Relaxed structures: Pm-3m SrMnO3(100) on I-4 Cu2ZnSnS4(100)

2 cells of SrMnO3(100) on 1 of Cu2ZnSnS4(100), with [011] along [010]; the film is strained by +0.7% and +0.5% in the plane and −0.2% along its normal. The learned potential PET-MAD placed the film on the substrate, for up to three pairs of terminations. DFT then relaxed up to 6 Å on each side of the interface, with the rest of the substrate held and the rest of the film rigid, and the same atoms of each slab alone.

The interface (18 Cu, 24 Mn, 72 O, 36 S, 9 Sn, 24 Sr and 9 Zn atoms), relaxed in r2SCAN+rVV10:
192
Lattice="5.3958 0 0 0 10.7689 0 0 0 60.48" pbc="T T F"
S 1.429 9.623 6.61
S 3.938 6.584 6.675
Sn 2.661 8.156 7.924
Cu 0.255 10.191 8.317
Zn 5.148 5.97 8.374
Cu 2.686 2.675 9.142
S 1.24 1.166 9.468
S 4.138 4.163 9.52
S 1.423 6.748 9.618
S 4.058 9.38 9.599
Cu 2.729 5.372 10.895
Cu 0.019 8.05 10.879
Zn 2.709 10.719 10.893
Sn 0.029 2.676 10.983
S 4.102 6.687 12.195
S 1.262 9.462 12.233
S 1.463 4.11 12.329
S 3.975 1.28 12.358
Cu 0 0 13.621
Cu 2.698 2.692 13.621
Zn 0 5.385 13.621
Sn 2.698 8.077 13.621
S 1.393 1.3 14.892
S 3.968 4.085 14.926
S 1.305 6.684 15.049
S 4.125 9.469 15.014
Zn 2.698 0 16.319
Sn 0 2.692 16.319
Cu 2.698 5.385 16.319
Cu 0 8.077 16.319
S 4.091 6.684 17.59
S 1.27 9.469 17.624
S 4.003 1.3 17.747
S 1.428 4.085 17.712
Cu 0 0 19.017
Cu 2.698 2.692 19.017
Zn 0 5.385 19.017
Sn 2.698 8.077 19.017
S 1.393 1.3 20.287
S 3.968 4.085 20.322
S 1.305 6.684 20.445
S 4.125 9.469 20.41
Zn 2.698 0 21.715
Sn 0 2.692 21.715
Cu 2.698 5.385 21.715
Cu 0 8.077 21.715
S 4.091 6.684 22.985
S 1.27 9.469 23.02
S 4.003 1.3 23.142
S 1.428 4.085 23.108
Cu 0 0 24.413
Cu 2.698 2.692 24.413
Zn 0 5.385 24.413
Sn 2.698 8.077 24.413
S 1.383 1.314 25.664
S 3.988 4.062 25.725
S 1.332 6.636 25.829
S 4.151 9.471 25.785
Zn 2.8 0.116 27.063
Cu 2.631 5.263 27.14
Cu 0.032 8.045 27.058
Sn 0.033 2.696 27.15
S 4.076 6.646 28.248
S 1.376 9.485 28.234
S 3.896 1.496 28.596
S 1.407 4.031 28.654
Cu 5.192 10.639 29.228
Sn 2.74 8.08 29.695
Zn 5.114 5.274 29.797
Cu 2.519 3.253 30.525
S 4.487 9.251 30.79
S 1.456 6.464 30.856
O 4.149 4.2 31.046
O 1.72 2.279 31.97
Mn 4.194 4.512 32.828
O 0.117 0.043 33.014
Mn 1.555 0.984 32.999
O 2.924 10.75 33.047
O 0.241 5.434 33.138
Mn 1.513 6.845 33.095
O 2.872 8.092 33.081
Mn 4.223 9.309 33.052
O 0.189 8.116 33.218
O 2.796 5.437 33.251
O 4.228 3.653 34.419
O 1.53 1.484 34.698
Sr 1.511 4.043 34.925
Sr 4.226 1.255 34.997
O 1.526 6.817 35.004
Sr 4.217 6.797 35.01
Sr 1.525 9.365 35.034
O 4.199 9.427 34.994
O 0.173 5.36 36.733
O 2.864 5.358 36.739
O 0.192 0 36.809
O 2.858 0.007 36.821
O 0.188 2.648 36.773
O 2.852 2.653 36.773
Mn 4.217 4.004 36.825
Mn 1.522 6.7 36.848
Mn 1.524 1.345 36.907
O 0.167 8.072 36.882
O 2.873 8.07 36.886
Mn 4.219 9.401 36.873
O 1.521 1.329 38.746
Sr 4.219 1.329 38.746
Sr 1.521 4.021 38.746
O 4.219 4.021 38.746
O 1.521 6.713 38.746
Sr 4.219 6.713 38.746
Sr 1.521 9.405 38.746
O 4.219 9.405 38.746
Mn 1.521 1.329 40.636
O 0.172 2.675 40.636
O 2.87 2.675 40.636
Mn 4.219 4.021 40.636
O 0.172 5.367 40.636
O 2.87 5.367 40.636
Mn 1.521 6.713 40.636
O 0.172 8.059 40.636
O 2.87 8.059 40.636
Mn 4.219 9.405 40.636
O 0.172 10.751 40.636
O 2.87 10.751 40.636
O 1.521 1.329 42.527
Sr 4.219 1.329 42.527
Sr 1.521 4.021 42.527
O 4.219 4.021 42.527
O 1.521 6.713 42.527
Sr 4.219 6.713 42.527
Sr 1.521 9.405 42.527
O 4.219 9.405 42.527
Mn 1.521 1.329 44.417
O 0.172 2.675 44.417
O 2.87 2.675 44.417
Mn 4.219 4.021 44.417
O 0.172 5.367 44.417
O 2.87 5.367 44.417
Mn 1.521 6.713 44.417
O 0.172 8.059 44.417
O 2.87 8.059 44.417
Mn 4.219 9.405 44.417
O 0.172 10.751 44.417
O 2.87 10.751 44.417
O 1.521 1.329 46.307
Sr 4.219 1.329 46.307
Sr 1.521 4.021 46.307
O 4.219 4.021 46.307
O 1.521 6.713 46.307
Sr 4.219 6.713 46.307
Sr 1.521 9.405 46.307
O 4.219 9.405 46.307
Mn 1.521 1.329 48.197
O 0.172 2.675 48.197
O 2.87 2.675 48.197
Mn 4.219 4.021 48.197
O 0.172 5.367 48.197
O 2.87 5.367 48.197
Mn 1.521 6.713 48.197
O 0.172 8.059 48.197
O 2.87 8.059 48.197
Mn 4.219 9.405 48.197
O 0.172 10.751 48.197
O 2.87 10.751 48.197
O 1.52 1.328 50.092
Sr 4.218 1.329 50.072
Sr 1.52 4.022 50.072
O 4.219 4.021 50.092
O 1.52 6.713 50.092
Sr 4.218 6.714 50.072
Sr 1.52 9.406 50.072
O 4.219 9.405 50.092
Mn 1.522 1.328 52.012
O 0.17 2.671 51.976
O 2.869 2.676 51.974
Mn 4.22 4.02 52.012
O 0.175 5.364 51.975
O 2.872 5.367 51.975
Mn 1.522 6.712 52.012
O 0.17 8.055 51.976
O 2.869 8.06 51.974
Mn 4.22 9.404 52.012
O 0.175 10.748 51.975
O 2.872 10.752 51.975
Sr 4.221 1.33 53.735
Sr 1.525 4.023 53.735
Sr 4.221 6.714 53.735
Sr 1.525 9.407 53.735
O 1.523 1.326 53.877
O 4.219 4.018 53.877
O 1.523 6.71 53.877
O 4.219 9.403 53.877

The strained slab of Pm-3m SrMnO3(100) alone (24 Mn, 72 O and 24 Sr atoms), relaxed in r2SCAN+rVV10:
120
Lattice="5.3958 0 0 0 10.7689 0 0 0 34.56" pbc="T T F"
O 1.509 2.338 6.25
O 4.198 3.04 6.262
O 2.956 0.038 7.004
O 0.258 5.343 7.006
O 2.854 5.395 7.019
Mn 1.53 6.828 6.958
O 0.16 8.05 6.992
O 2.858 8.1 6.992
Mn 4.228 9.323 6.955
O 0.157 10.755 7.019
Mn 1.538 0.991 7.066
Mn 4.235 4.391 7.069
O 1.538 1.451 8.811
O 4.236 3.935 8.815
Sr 4.237 1.284 8.926
Sr 1.538 4.099 8.928
Sr 4.226 6.841 8.931
Sr 1.529 9.312 8.93
O 1.533 6.735 9.022
O 4.231 9.418 9.023
O 0.19 0.038 10.792
O 2.862 0.016 10.793
Mn 1.536 1.341 10.846
O 0.202 2.705 10.789
O 2.9 2.679 10.789
Mn 4.234 4.043 10.846
O 2.888 5.347 10.792
O 0.164 5.369 10.794
Mn 1.533 6.736 10.82
Mn 4.231 9.418 10.82
O 0.196 8.086 10.856
O 2.893 8.067 10.856
O 1.537 1.346 12.709
Sr 4.235 1.346 12.709
Sr 1.537 4.038 12.709
O 4.235 4.038 12.709
O 1.537 6.73 12.709
Sr 4.235 6.73 12.709
Sr 1.537 9.423 12.709
O 4.235 9.423 12.709
O 0.188 0 14.599
O 2.886 0 14.599
Mn 1.537 1.346 14.599
O 0.188 2.692 14.599
O 2.886 2.692 14.599
Mn 4.235 4.038 14.599
O 0.188 5.384 14.599
O 2.886 5.384 14.599
Mn 1.537 6.73 14.599
O 0.188 8.076 14.599
O 2.886 8.076 14.599
Mn 4.235 9.423 14.599
O 1.537 1.346 16.489
Sr 4.235 1.346 16.489
Sr 1.537 4.038 16.489
O 4.235 4.038 16.489
O 1.537 6.73 16.489
Sr 4.235 6.73 16.489
Sr 1.537 9.423 16.489
O 4.235 9.423 16.489
O 0.188 0 18.38
O 2.886 0 18.38
Mn 1.537 1.346 18.38
O 0.188 2.692 18.38
O 2.886 2.692 18.38
Mn 4.235 4.038 18.38
O 0.188 5.384 18.38
O 2.886 5.384 18.38
Mn 1.537 6.73 18.38
O 0.188 8.076 18.38
O 2.886 8.076 18.38
Mn 4.235 9.423 18.38
O 1.537 1.346 20.27
Sr 4.235 1.346 20.27
Sr 1.537 4.038 20.27
O 4.235 4.038 20.27
O 1.537 6.73 20.27
Sr 4.235 6.73 20.27
Sr 1.537 9.423 20.27
O 4.235 9.423 20.27
O 0.188 0 22.16
O 2.886 0 22.16
Mn 1.537 1.346 22.16
O 0.188 2.692 22.16
O 2.886 2.692 22.16
Mn 4.235 4.038 22.16
O 0.188 5.384 22.16
O 2.886 5.384 22.16
Mn 1.537 6.73 22.16
O 0.188 8.076 22.16
O 2.886 8.076 22.16
Mn 4.235 9.423 22.16
Sr 4.234 1.347 24.035
Sr 1.536 4.039 24.035
Sr 4.234 6.731 24.035
Sr 1.536 9.424 24.035
O 1.536 1.346 24.055
O 4.235 4.038 24.055
O 1.536 6.73 24.055
O 4.235 9.423 24.055
O 2.888 0 25.938
O 0.186 2.688 25.939
O 2.885 2.693 25.937
O 0.191 5.381 25.938
O 2.888 5.385 25.938
O 0.186 8.073 25.939
O 2.885 8.078 25.937
O 0.191 10.766 25.938
Mn 1.538 1.345 25.975
Mn 4.236 4.037 25.975
Mn 1.538 6.729 25.975
Mn 4.236 9.421 25.975
Sr 4.237 1.347 27.698
Sr 1.541 4.04 27.698
Sr 4.237 6.732 27.698
Sr 1.541 9.425 27.698
O 1.539 1.343 27.84
O 4.235 4.036 27.84
O 1.539 6.728 27.84
O 4.235 9.42 27.84

The interface (18 Cu, 24 Mn, 72 O, 36 S, 9 Sn, 24 Sr and 9 Zn atoms), relaxed in r2SCAN+rVV10:
192
Lattice="5.3958 0 0 0 10.7689 0 0 0 60.48" pbc="T T F"
S 1.843 4.797 6.694
S 3.369 6.274 6.798
Sn 2.123 8.341 7.909
Zn 5.387 5.524 8.084
Cu 2.264 3.329 8.284
Cu 0.347 10.395 8.674
S 1.499 1.409 9.217
S 4.068 4.079 9.37
S 4.008 9.297 9.382
S 1.252 6.74 9.593
Cu 2.706 5.37 10.687
Zn 2.773 10.751 10.68
Sn 0.036 2.68 10.772
Cu 5.345 8.118 10.835
S 4.066 6.667 12.039
S 1.294 9.521 12.049
S 1.458 4.083 12.148
S 4.011 1.289 12.165
Cu 0 0 13.445
Cu 2.698 2.692 13.445
Zn 0 5.385 13.445
Sn 2.698 8.077 13.445
S 1.393 1.3 14.715
S 3.968 4.085 14.75
S 4.125 9.469 14.837
S 1.305 6.684 14.872
Zn 2.698 0 16.142
Sn 0 2.692 16.142
Cu 2.698 5.385 16.142
Cu 0 8.077 16.142
S 4.091 6.684 17.413
S 1.27 9.469 17.448
S 1.428 4.085 17.535
S 4.003 1.3 17.57
Cu 0 0 18.84
Cu 2.698 2.692 18.84
Zn 0 5.385 18.84
Sn 2.698 8.077 18.84
S 1.393 1.3 20.111
S 3.968 4.085 20.146
S 4.125 9.469 20.233
S 1.305 6.684 20.268
Zn 2.698 0 21.538
Sn 0 2.692 21.538
Cu 2.698 5.385 21.538
Cu 0 8.077 21.538
S 4.091 6.684 22.809
S 1.27 9.469 22.843
S 1.428 4.085 22.931
S 4.003 1.3 22.966
Cu 0 0 24.236
Cu 2.698 2.692 24.236
Zn 0 5.385 24.236
Sn 2.698 8.077 24.236
S 1.4 1.275 25.477
S 3.953 4.115 25.523
S 4.15 9.436 25.64
S 1.231 6.771 25.665
Sn 5.392 2.675 26.882
Cu 2.72 5.536 26.855
Zn 2.627 10.668 26.915
Cu 0.014 8.127 27.156
S 1.435 4.176 28.131
S 3.965 1.242 28.259
S 3.928 6.793 28.305
S 1.418 9.432 28.411
Cu 2.92 3.067 29.262
Cu 5.093 10.438 29.325
Zn 5.237 5.319 29.532
Sn 2.812 8.065 30.201
S 4.662 3.393 30.492
O 4.113 9.512 30.643
S 0.763 6.928 30.846
O 3.084 7.824 32.263
Mn 4.205 9.434 32.544
O 3.126 5.113 32.642
O 0.331 10.367 32.569
Mn 1.559 1.102 32.663
O 2.876 2.457 32.694
Mn 4.284 3.586 32.702
Mn 1.712 6.091 32.731
O 2.917 10.558 32.797
O 0.18 2.31 32.87
O 0.348 5.024 32.881
O 4.375 8.991 34.422
O 1.666 6.583 34.498
Sr 4.285 1.046 34.621
Sr 1.6 3.629 34.635
O 4.238 3.713 34.644
Sr 4.315 6.394 34.593
Sr 1.633 9.174 34.569
O 1.6 1.021 34.694
O 0.272 5.093 36.418
O 2.946 5.091 36.448
O 0.275 7.763 36.446
O 2.971 10.415 36.438
Mn 1.603 1.022 36.48
O 0.254 2.382 36.501
O 2.961 2.37 36.523
Mn 4.3 3.712 36.473
Mn 1.621 6.422 36.478
O 2.978 7.758 36.459
Mn 4.319 9.096 36.462
O 0.248 10.431 36.458
O 1.611 1.03 38.36
Sr 4.309 1.03 38.36
Sr 1.611 3.722 38.36
O 4.309 3.722 38.36
O 1.611 6.414 38.36
Sr 4.309 6.414 38.36
Sr 1.611 9.106 38.36
O 4.309 9.106 38.36
Mn 1.611 1.03 40.25
O 0.262 2.376 40.25
O 2.96 2.376 40.25
Mn 4.309 3.722 40.25
O 0.262 5.068 40.25
O 2.96 5.068 40.25
Mn 1.611 6.414 40.25
O 0.262 7.76 40.25
O 2.96 7.76 40.25
Mn 4.309 9.106 40.25
O 0.262 10.453 40.25
O 2.96 10.453 40.25
O 1.611 1.03 42.14
Sr 4.309 1.03 42.14
Sr 1.611 3.722 42.14
O 4.309 3.722 42.14
O 1.611 6.414 42.14
Sr 4.309 6.414 42.14
Sr 1.611 9.106 42.14
O 4.309 9.106 42.14
Mn 1.611 1.03 44.03
O 0.262 2.376 44.03
O 2.96 2.376 44.03
Mn 4.309 3.722 44.03
O 0.262 5.068 44.03
O 2.96 5.068 44.03
Mn 1.611 6.414 44.03
O 0.262 7.76 44.03
O 2.96 7.76 44.03
Mn 4.309 9.106 44.03
O 0.262 10.453 44.03
O 2.96 10.453 44.03
O 1.611 1.03 45.92
Sr 4.309 1.03 45.92
Sr 1.611 3.722 45.92
O 4.309 3.722 45.92
O 1.611 6.414 45.92
Sr 4.309 6.414 45.92
Sr 1.611 9.106 45.92
O 4.309 9.106 45.92
Mn 1.611 1.03 47.81
O 0.262 2.376 47.81
O 2.96 2.376 47.81
Mn 4.309 3.722 47.81
O 0.262 5.068 47.81
O 2.96 5.068 47.81
Mn 1.611 6.414 47.81
O 0.262 7.76 47.81
O 2.96 7.76 47.81
Mn 4.309 9.106 47.81
O 0.262 10.453 47.81
O 2.96 10.453 47.81
O 1.61 1.03 49.706
Sr 4.307 1.03 49.685
Sr 1.61 3.723 49.686
O 4.309 3.722 49.706
O 1.61 6.414 49.706
Sr 4.307 6.415 49.685
Sr 1.61 9.108 49.686
O 4.309 9.106 49.706
Mn 1.611 1.029 51.625
O 0.26 2.372 51.589
O 2.958 2.377 51.588
Mn 4.309 3.721 51.625
O 0.265 5.065 51.589
O 2.962 5.069 51.588
Mn 1.611 6.413 51.625
O 0.26 7.756 51.589
O 2.958 7.761 51.588
Mn 4.309 9.105 51.625
O 0.265 10.449 51.589
O 2.962 10.453 51.588
Sr 4.311 1.031 53.349
Sr 1.615 3.724 53.349
Sr 4.311 6.415 53.349
Sr 1.615 9.108 53.349
O 1.613 1.027 53.491
O 4.309 3.72 53.491
O 1.613 6.412 53.491
O 4.309 9.104 53.491

The interface (18 Cu, 24 Mn, 72 O, 36 S, 9 Sn, 24 Sr and 9 Zn atoms), relaxed in r2SCAN+rVV10:
192
Lattice="5.3958 0 0 0 10.7689 0 0 0 61.44" pbc="T T F"
S 1.429 9.623 6.641
S 3.938 6.584 6.705
Sn 2.661 8.156 7.954
Cu 0.255 10.191 8.347
Zn 5.148 5.97 8.405
Cu 2.686 2.675 9.173
S 1.24 1.166 9.499
S 4.138 4.163 9.551
S 1.423 6.748 9.649
S 4.058 9.38 9.629
Cu 2.729 5.372 10.926
Cu 0.019 8.05 10.91
Zn 2.709 10.719 10.923
Sn 0.029 2.676 11.014
S 4.102 6.687 12.225
S 1.262 9.462 12.263
S 3.975 1.28 12.388
S 1.463 4.11 12.36
Cu 0 0 13.652
Cu 2.698 2.692 13.652
Zn 0 5.385 13.652
Sn 2.698 8.077 13.652
S 1.393 1.3 14.922
S 3.968 4.085 14.957
S 4.125 9.469 15.045
S 1.305 6.684 15.079
Zn 2.698 0 16.35
Sn 0 2.692 16.35
Cu 2.698 5.385 16.35
Cu 0 8.077 16.35
S 4.091 6.684 17.62
S 1.428 4.085 17.743
S 1.27 9.469 17.655
S 4.003 1.3 17.777
Cu 0 0 19.048
Cu 2.698 2.692 19.048
Zn 0 5.385 19.048
Sn 2.698 8.077 19.048
S 1.393 1.3 20.318
S 3.968 4.085 20.353
S 4.125 9.469 20.44
S 1.305 6.684 20.475
Zn 2.698 0 21.745
Sn 0 2.692 21.745
Cu 2.698 5.385 21.745
Cu 0 8.077 21.745
S 4.091 6.684 23.016
S 1.428 4.085 23.138
S 1.27 9.469 23.051
S 4.003 1.3 23.173
Cu 0 0 24.443
Cu 2.698 2.692 24.443
Zn 0 5.385 24.443
Sn 2.698 8.077 24.443
S 1.449 1.255 25.702
S 3.912 4.13 25.731
S 4.152 9.452 25.846
S 1.283 6.693 25.882
Sn 5.353 2.655 27.05
Cu 2.644 5.36 27.169
Cu 5.378 8.053 27.215
Zn 2.708 10.713 27.17
S 3.963 6.738 28.455
S 1.357 9.381 28.488
S 4.134 1.169 28.634
S 1.255 4.146 28.558
Cu 2.704 2.68 28.998
Zn 0.252 5.923 29.654
Cu 5.167 10.252 29.719
Sn 2.761 8.161 30.143
S 1.386 6.64 31.387
S 4.08 9.583 31.474
O 2.588 2.583 33.968
O 5.273 5.26 33.97
O 2.591 7.968 33.994
O 5.319 10.687 33.983
Sr 5.288 2.58 34.142
Sr 2.585 5.279 34.123
Sr 5.29 7.972 34.085
Sr 2.595 10.658 34.117
Mn 2.59 2.583 35.827
Mn 5.284 5.278 35.825
Mn 2.591 7.968 35.827
Mn 5.294 10.66 35.832
O 1.246 1.239 35.876
O 3.944 1.242 35.861
O 1.237 3.925 35.859
O 3.935 3.931 35.864
O 1.243 6.615 35.858
O 3.943 6.623 35.861
O 1.24 9.312 35.865
O 3.941 9.321 35.854
O 2.592 2.586 37.781
Sr 5.288 2.585 37.793
Sr 2.59 5.276 37.789
O 5.289 5.275 37.78
O 2.592 7.968 37.785
Sr 5.289 7.967 37.785
Sr 2.593 10.66 37.79
O 5.286 10.659 37.782
O 1.242 1.238 39.644
O 3.94 1.238 39.644
Mn 2.591 2.584 39.644
O 1.242 3.93 39.644
O 3.94 3.93 39.644
Mn 5.289 5.276 39.644
O 1.242 6.622 39.644
O 3.94 6.622 39.644
Mn 2.591 7.968 39.644
O 1.242 9.314 39.644
O 3.94 9.314 39.644
Mn 5.289 10.66 39.644
O 2.591 2.584 41.535
Sr 5.289 2.584 41.535
Sr 2.591 5.276 41.535
O 5.289 5.276 41.535
O 2.591 7.968 41.535
Sr 5.289 7.968 41.535
Sr 2.591 10.66 41.535
O 5.289 10.66 41.535
O 1.242 1.238 43.425
O 3.94 1.238 43.425
Mn 2.591 2.584 43.425
O 1.242 3.93 43.425
O 3.94 3.93 43.425
Mn 5.289 5.276 43.425
O 1.242 6.622 43.425
O 3.94 6.622 43.425
Mn 2.591 7.968 43.425
O 1.242 9.314 43.425
O 3.94 9.314 43.425
Mn 5.289 10.66 43.425
O 2.591 2.584 45.315
Sr 5.289 2.584 45.315
Sr 2.591 5.276 45.315
O 5.289 5.276 45.315
O 2.591 7.968 45.315
Sr 5.289 7.968 45.315
Sr 2.591 10.66 45.315
O 5.289 10.66 45.315
O 1.242 1.238 47.205
O 3.94 1.238 47.205
Mn 2.591 2.584 47.205
O 1.242 3.93 47.205
O 3.94 3.93 47.205
Mn 5.289 5.276 47.205
O 1.242 6.622 47.205
O 3.94 6.622 47.205
Mn 2.591 7.968 47.205
O 1.242 9.314 47.205
O 3.94 9.314 47.205
Mn 5.289 10.66 47.205
O 2.591 2.584 49.095
Sr 5.289 2.584 49.095
Sr 2.591 5.276 49.095
O 5.289 5.276 49.095
O 2.591 7.968 49.095
Sr 5.289 7.968 49.095
Sr 2.591 10.66 49.095
O 5.289 10.66 49.095
O 1.243 1.236 50.988
O 3.941 1.237 50.989
Mn 2.591 2.582 50.985
O 1.241 3.927 50.989
O 3.938 3.93 50.989
Mn 5.29 5.274 50.985
O 1.243 6.62 50.988
O 3.941 6.621 50.989
Mn 2.591 7.966 50.985
O 1.241 9.311 50.989
O 3.938 9.315 50.989
Mn 5.29 10.658 50.985
O 2.591 2.582 52.877
O 5.29 5.275 52.877
O 2.591 7.966 52.877
O 5.29 10.659 52.877
Sr 5.291 2.584 52.952
Sr 2.592 5.277 52.952
Sr 5.291 7.968 52.952
Sr 2.592 10.661 52.952
Mn 2.593 2.583 54.72
Mn 5.291 5.275 54.72
Mn 2.593 7.967 54.72
Mn 5.291 10.659 54.72
O 1.241 1.231 54.782
O 3.938 1.24 54.782
O 1.248 3.924 54.781
O 3.947 3.931 54.782
O 1.241 6.615 54.782
O 3.938 6.624 54.782
O 1.248 9.308 54.781
O 3.947 9.316 54.782

The strained slab of Pm-3m SrMnO3(100) alone (24 Mn, 72 O and 24 Sr atoms), relaxed in r2SCAN+rVV10:
120
Lattice="5.3958 0 0 0 10.7689 0 0 0 34.56" pbc="T T F"
O 2.591 2.58 6.866
O 5.289 5.273 6.866
O 2.591 7.965 6.865
O 5.289 10.658 6.865
Sr 5.289 2.581 7.045
Sr 2.591 5.274 7.044
Sr 5.29 7.966 7.045
Sr 2.591 10.658 7.044
Mn 2.591 2.581 8.736
Mn 5.289 5.273 8.736
Mn 2.591 7.966 8.736
Mn 5.289 10.658 8.736
O 1.242 1.235 8.764
O 3.94 1.235 8.764
O 1.242 3.927 8.764
O 3.94 3.928 8.764
O 1.243 6.62 8.764
O 3.94 6.62 8.764
O 1.242 9.312 8.764
O 3.94 9.312 8.764
O 2.59 2.582 10.671
Sr 5.289 2.582 10.702
Sr 2.591 5.274 10.702
O 5.288 5.274 10.671
O 2.59 7.966 10.67
Sr 5.289 7.967 10.702
Sr 2.59 10.659 10.701
O 5.289 10.658 10.67
O 1.242 1.236 12.552
O 3.939 1.236 12.552
Mn 2.591 2.582 12.552
O 1.242 3.928 12.552
O 3.939 3.928 12.552
Mn 5.288 5.274 12.552
O 1.242 6.621 12.552
O 3.939 6.621 12.552
Mn 2.591 7.967 12.552
O 1.242 9.313 12.552
O 3.939 9.313 12.552
Mn 5.288 10.659 12.552
O 2.591 2.582 14.442
Sr 5.288 2.582 14.442
Sr 2.591 5.274 14.442
O 5.288 5.274 14.442
O 2.591 7.967 14.442
Sr 5.288 7.967 14.442
Sr 2.591 10.659 14.442
O 5.288 10.659 14.442
O 1.242 1.236 16.332
O 3.939 1.236 16.332
Mn 2.591 2.582 16.332
O 1.242 3.928 16.332
O 3.939 3.928 16.332
Mn 5.288 5.274 16.332
O 1.242 6.621 16.332
O 3.939 6.621 16.332
Mn 2.591 7.967 16.332
O 1.242 9.313 16.332
O 3.939 9.313 16.332
Mn 5.288 10.659 16.332
O 2.591 2.582 18.222
Sr 5.288 2.582 18.222
Sr 2.591 5.274 18.222
O 5.288 5.274 18.222
O 2.591 7.967 18.222
Sr 5.288 7.967 18.222
Sr 2.591 10.659 18.222
O 5.288 10.659 18.222
O 1.242 1.236 20.113
O 3.939 1.236 20.113
Mn 2.591 2.582 20.113
O 1.242 3.928 20.113
O 3.939 3.928 20.113
Mn 5.288 5.274 20.113
O 1.242 6.621 20.113
O 3.939 6.621 20.113
Mn 2.591 7.967 20.113
O 1.242 9.313 20.113
O 3.939 9.313 20.113
Mn 5.288 10.659 20.113
O 2.591 2.582 22.003
Sr 5.288 2.582 22.003
Sr 2.591 5.274 22.003
O 5.288 5.274 22.003
O 2.591 7.967 22.003
Sr 5.288 7.967 22.003
Sr 2.591 10.659 22.003
O 5.288 10.659 22.003
O 1.243 1.234 23.896
O 3.941 1.235 23.896
Mn 2.591 2.581 23.892
O 1.24 3.925 23.897
O 3.938 3.929 23.896
Mn 5.289 5.272 23.892
O 1.243 6.619 23.896
O 3.941 6.62 23.896
Mn 2.591 7.965 23.892
O 1.24 9.31 23.897
O 3.938 9.313 23.896
Mn 5.289 10.657 23.892
O 2.591 2.58 25.784
O 5.29 5.273 25.784
O 2.591 7.965 25.784
O 5.29 10.658 25.784
Sr 5.291 2.582 25.86
Sr 2.592 5.275 25.859
Sr 5.291 7.966 25.86
Sr 2.592 10.659 25.859
Mn 2.592 2.581 27.627
Mn 5.291 5.273 27.627
Mn 2.592 7.965 27.627
Mn 5.291 10.658 27.627
O 1.241 1.23 27.69
O 3.937 1.239 27.689
O 1.247 3.922 27.688
O 3.947 3.93 27.689
O 1.241 6.614 27.69
O 3.937 6.623 27.689
O 1.247 9.306 27.688
O 3.947 9.314 27.689
